Relaxed structures: Im-3m Li(100) on Pm-3m LaB6(111)

12 cells of Li(100) on 5 of LaB6(111), with [01-1] along [1-21]; the film is strained by +3.4% and −0.5% in the plane and −1.8% along its normal. The learned potential PET-MAD placed the film on the substrate, for up to three pairs of terminations. DFT then relaxed up to 6 Å on each side of the interface, with the rest of the substrate held and the rest of the film rigid, and the same atoms of each slab alone.

The interface (B150La25Li84), relaxed in r2SCAN+rVV10:
259
Lattice="0 10.16 0 -14.6647 -5.08 0 0 0 35.84" pbc="T T F"
B -13.856 -4.615 6.927
B -11.729 -0.931 6.929
B -5.863 -0.931 6.929
B -12.537 0.463 6.932
B -10.923 0.465 6.927
B -6.671 0.463 6.932
B -5.057 0.465 6.927
B -0.806 0.463 6.932
B -14.662 4.149 6.929
B -8.796 4.149 6.929
B -2.93 4.149 6.929
B -9.604 5.543 6.932
B -7.99 5.545 6.927
B -3.738 5.543 6.932
B -2.124 5.545 6.927
La -8.806 -1.695 7.338
La -11.739 3.385 7.338
La -5.873 3.385 7.338
La -0.007 3.384 7.338
La -2.94 8.465 7.338
B -12.593 -3.883 7.659
B -11.731 -2.394 7.655
B -13.801 1.196 7.66
B -9.66 1.197 7.659
B -7.935 1.196 7.66
B -3.794 1.197 7.659
B -2.069 1.196 7.66
B -8.798 2.686 7.655
B -2.932 2.686 7.655
B -10.868 6.276 7.66
B -6.727 6.277 7.659
B -5.002 6.276 7.66
B -0.861 6.277 7.659
B -5.865 7.766 7.655
B 0.001 7.766 7.655
B -12.601 -2.884 9.138
B -10.864 -2.885 9.14
B -8.799 0.692 9.141
B -2.933 0.692 9.141
B -13.797 2.195 9.14
B -9.668 2.196 9.138
B -7.931 2.195 9.14
B -3.802 2.196 9.138
B -2.065 2.195 9.14
B -11.732 5.772 9.141
B -5.866 5.772 9.141
B 0 5.772 9.141
B -6.735 7.276 9.138
B -4.998 7.275 9.14
B -0.869 7.276 9.138
La -11.729 -0.006 9.695
La -5.863 -0.006 9.695
La -14.662 5.074 9.695
La -8.796 5.074 9.695
La -2.93 5.074 9.695
B -13.786 -2.2 10.115
B -9.68 -2.2 10.115
B -7.92 -2.2 10.115
B -8.801 -0.676 10.117
B -2.935 -0.676 10.117
B -12.613 2.88 10.115
B -10.853 2.88 10.115
B -6.747 2.88 10.115
B -4.987 2.88 10.115
B -0.881 2.88 10.115
B -11.734 4.404 10.117
B -5.868 4.404 10.117
B -0.002 4.404 10.117
B -3.814 7.96 10.115
B -2.054 7.96 10.115
B -8.799 -2.71 11.56
B -13.784 -1.185 11.56
B -9.679 -1.185 11.56
B -7.918 -1.185 11.56
B -3.814 -1.185 11.56
B -11.732 2.37 11.56
B -5.866 2.37 11.56
B 0 2.37 11.56
B -12.612 3.895 11.56
B -10.851 3.895 11.56
B -6.746 3.895 11.56
B -4.985 3.895 11.56
B -0.881 3.895 11.56
B -2.933 7.45 11.56
B -2.052 8.975 11.56
La -11.732 -3.387 12.038
La -8.799 1.693 12.038
La -2.933 1.693 12.038
La -5.866 6.773 12.038
La 0 6.773 12.038
B -12.614 -0.507 12.531
B -10.858 -0.509 12.527
B -6.741 -0.508 12.527
B -4.984 -0.509 12.532
B -11.739 1.014 12.527
B -5.86 1.014 12.527
B -0.002 1.015 12.531
B -13.787 4.571 12.534
B -9.679 4.582 12.525
B -7.919 4.58 12.526
B -3.812 4.573 12.534
B -2.053 4.572 12.535
B -8.799 6.101 12.526
B -2.933 6.095 12.532
B -0.881 9.652 12.534
B -10.853 0.512 13.95
B -13.783 -4.574 13.964
B -11.731 -1.02 13.962
B -5.866 -1.02 13.963
B -12.615 0.507 13.964
B -6.744 0.512 13.952
B -4.981 0.506 13.963
B -0.882 0.507 13.966
B -8.798 4.074 13.95
B -2.933 4.058 13.966
B -9.681 5.594 13.96
B -7.915 5.594 13.959
B -3.814 5.587 13.966
B -2.05 5.588 13.965
B 0 9.138 13.966
La -14.658 -1.704 14.547
La -8.794 -1.707 14.473
La -11.729 3.387 14.55
La -5.862 3.388 14.549
La -2.931 8.457 14.55
B -12.609 -3.901 14.933
B -11.735 -2.378 14.934
B -13.786 1.176 14.944
B -9.675 1.208 14.89
B -7.92 1.206 14.895
B -3.81 1.176 14.94
B -2.054 1.185 14.938
B -8.799 2.723 14.901
B -2.934 2.704 14.943
B -10.857 6.261 14.935
B -6.739 6.261 14.933
B -4.987 6.259 14.94
B -0.876 6.265 14.934
B -5.864 7.783 14.937
B 0.001 7.784 14.944
B -8.801 0.68 16.319
B -9.695 2.222 16.341
B -7.909 2.221 16.345
B -12.632 -2.876 16.384
B -10.854 -2.884 16.388
B -2.932 0.653 16.385
B -13.769 2.2 16.393
B -3.834 2.2 16.388
B -2.046 2.199 16.397
B -11.737 5.737 16.389
B -5.865 5.738 16.392
B -0.004 5.733 16.386
B -6.751 7.277 16.389
B -4.971 7.285 16.391
B -0.892 7.279 16.394
La -11.677 -0.044 16.729
La -5.917 -0.04 16.73
La -8.799 5.088 16.732
La -2.912 5.062 16.733
La -0.016 10.145 16.732
B -8.804 -0.746 17.124
B -13.82 -2.195 17.346
B -9.636 -2.178 17.289
B -7.965 -2.182 17.298
B -2.913 -0.728 17.33
B -12.564 2.885 17.343
B -10.87 2.9 17.328
B -6.729 2.903 17.328
B -5.035 2.88 17.343
B -11.73 4.361 17.344
B -5.876 4.359 17.343
B -0.027 4.35 17.327
B -3.778 7.97 17.348
B -0.845 2.886 17.358
B -2.087 7.963 17.365
Li -8.809 1.786 18.289
Li -11.69 -3.338 18.423
Li -2.894 1.684 18.378
Li -5.933 6.825 18.428
Li -0.063 6.764 18.379
Li -8.827 -0.909 19.246
Li -13.469 -0.893 19.279
Li -4.145 -0.884 19.288
Li -11.582 1.744 19.309
Li -6.029 1.745 19.308
Li -12.995 4.108 19.396
Li -4.622 4.106 19.385
Li -14.488 -3.311 19.529
Li -10.368 4.117 19.481
Li -7.249 4.116 19.502
Li -3.119 6.843 19.524
Li -1.504 4.12 19.782
Li -8.804 6.796 19.782
Li -1.449 9.197 19.756
Li -11.192 -0.805 20.84
Li -6.457 -0.821 20.799
Li -13.914 1.511 20.933
Li -3.71 1.525 20.934
Li -8.815 1.55 20.946
Li -11.549 -3.715 21.581
Li -6.068 6.451 21.584
Li -8.819 4.334 22.026
Li -1.244 1.567 22.075
Li -13.846 4.237 22.093
Li -3.798 4.243 22.091
Li -1.719 6.662 22.083
Li -13.808 -1.078 22.232
Li -3.838 -1.071 22.233
Li -6.296 1.834 22.232
Li -11.336 1.861 22.237
Li -8.811 -1.107 22.357
Li -13.706 -3.467 23.933
Li -11.261 -0.927 23.933
Li -6.373 -0.927 23.933
Li -13.706 1.613 23.933
Li -8.817 1.613 23.933
Li -3.929 1.613 23.933
Li -11.261 4.153 23.933
Li -6.373 4.153 23.933
Li -1.485 4.153 23.933
Li -8.817 6.693 23.933
Li -3.929 6.693 23.933
Li -1.485 9.233 23.933
Li -11.264 -3.464 25.588
Li -13.708 -0.924 25.588
Li -8.82 -0.924 25.588
Li -3.932 -0.924 25.588
Li -11.264 1.616 25.588
Li -6.376 1.616 25.588
Li -1.488 1.616 25.588
Li -13.708 4.156 25.588
Li -8.82 4.156 25.588
Li -3.932 4.156 25.588
Li -6.376 6.696 25.588
Li -1.488 6.696 25.588
Li -13.709 -3.459 27.22
Li -11.265 -0.919 27.22
Li -6.376 -0.919 27.22
Li -13.709 1.621 27.22
Li -8.82 1.621 27.22
Li -3.932 1.621 27.22
Li -11.265 4.161 27.22
Li -6.376 4.161 27.22
Li -1.488 4.161 27.22
Li -8.82 6.701 27.22
Li -3.932 6.701 27.22
Li -1.488 9.241 27.22
Li -11.268 -3.457 29.034
Li -13.712 -0.917 29.034
Li -8.824 -0.917 29.034
Li -3.936 -0.917 29.034
Li -11.268 1.623 29.034
Li -6.38 1.623 29.034
Li -1.491 1.623 29.034
Li -13.712 4.163 29.034
Li -8.824 4.163 29.034
Li -3.936 4.163 29.034
Li -6.38 6.703 29.034
Li -1.491 6.703 29.034

The strained slab of Im-3m Li(100) alone (Li84), relaxed in r2SCAN+rVV10:
84
Lattice="0 10.16 0 -14.6647 -5.08 0 0 0 24" pbc="T T F"
Li -11.264 -3.442 6.898
Li -13.708 -0.902 6.898
Li -8.819 -0.902 6.898
Li -3.931 -0.902 6.898
Li -11.264 1.638 6.898
Li -6.375 1.638 6.898
Li -1.487 1.638 6.898
Li -13.708 4.178 6.898
Li -8.819 4.178 6.898
Li -3.931 4.178 6.898
Li -6.375 6.718 6.898
Li -1.487 6.718 6.898
Li -13.705 -3.445 8.712
Li -11.261 -0.905 8.712
Li -6.372 -0.905 8.712
Li -13.705 1.635 8.712
Li -8.816 1.635 8.712
Li -3.928 1.635 8.712
Li -11.261 4.175 8.712
Li -6.372 4.175 8.712
Li -1.484 4.175 8.712
Li -8.816 6.715 8.712
Li -3.928 6.715 8.712
Li -1.484 9.255 8.712
Li -11.259 -3.449 10.345
Li -13.703 -0.909 10.345
Li -8.815 -0.909 10.345
Li -3.927 -0.909 10.345
Li -11.259 1.631 10.345
Li -6.371 1.631 10.345
Li -1.482 1.631 10.345
Li -13.703 4.171 10.345
Li -8.815 4.171 10.345
Li -3.927 4.171 10.345
Li -6.371 6.711 10.345
Li -1.482 6.711 10.345
Li -13.701 -3.452 12.001
Li -11.257 -0.912 12.001
Li -6.369 -0.912 12.001
Li -13.701 1.628 12.001
Li -8.813 1.628 12.001
Li -3.925 1.628 12.001
Li -11.257 4.168 12.001
Li -6.369 4.168 12.001
Li -1.481 4.168 12.001
Li -8.813 6.708 12.001
Li -3.925 6.708 12.001
Li -1.481 9.248 12.001
Li -11.26 -3.449 13.656
Li -13.704 -0.909 13.656
Li -8.816 -0.909 13.656
Li -3.928 -0.909 13.656
Li -11.26 1.631 13.656
Li -6.372 1.631 13.656
Li -1.484 1.631 13.656
Li -13.704 4.171 13.656
Li -8.816 4.171 13.656
Li -3.928 4.171 13.656
Li -6.372 6.711 13.656
Li -1.484 6.711 13.656
Li -13.705 -3.444 15.289
Li -11.261 -0.904 15.289
Li -6.372 -0.904 15.289
Li -13.705 1.636 15.289
Li -8.816 1.636 15.289
Li -3.928 1.636 15.289
Li -11.261 4.176 15.289
Li -6.372 4.176 15.289
Li -1.484 4.176 15.289
Li -8.816 6.716 15.289
Li -3.928 6.716 15.289
Li -1.484 9.256 15.289
Li -11.264 -3.442 17.102
Li -13.708 -0.902 17.102
Li -8.82 -0.902 17.102
Li -3.931 -0.902 17.102
Li -11.264 1.638 17.102
Li -6.376 1.638 17.102
Li -1.487 1.638 17.102
Li -13.708 4.178 17.102
Li -8.82 4.178 17.102
Li -3.931 4.178 17.102
Li -6.376 6.718 17.102
Li -1.487 6.718 17.102
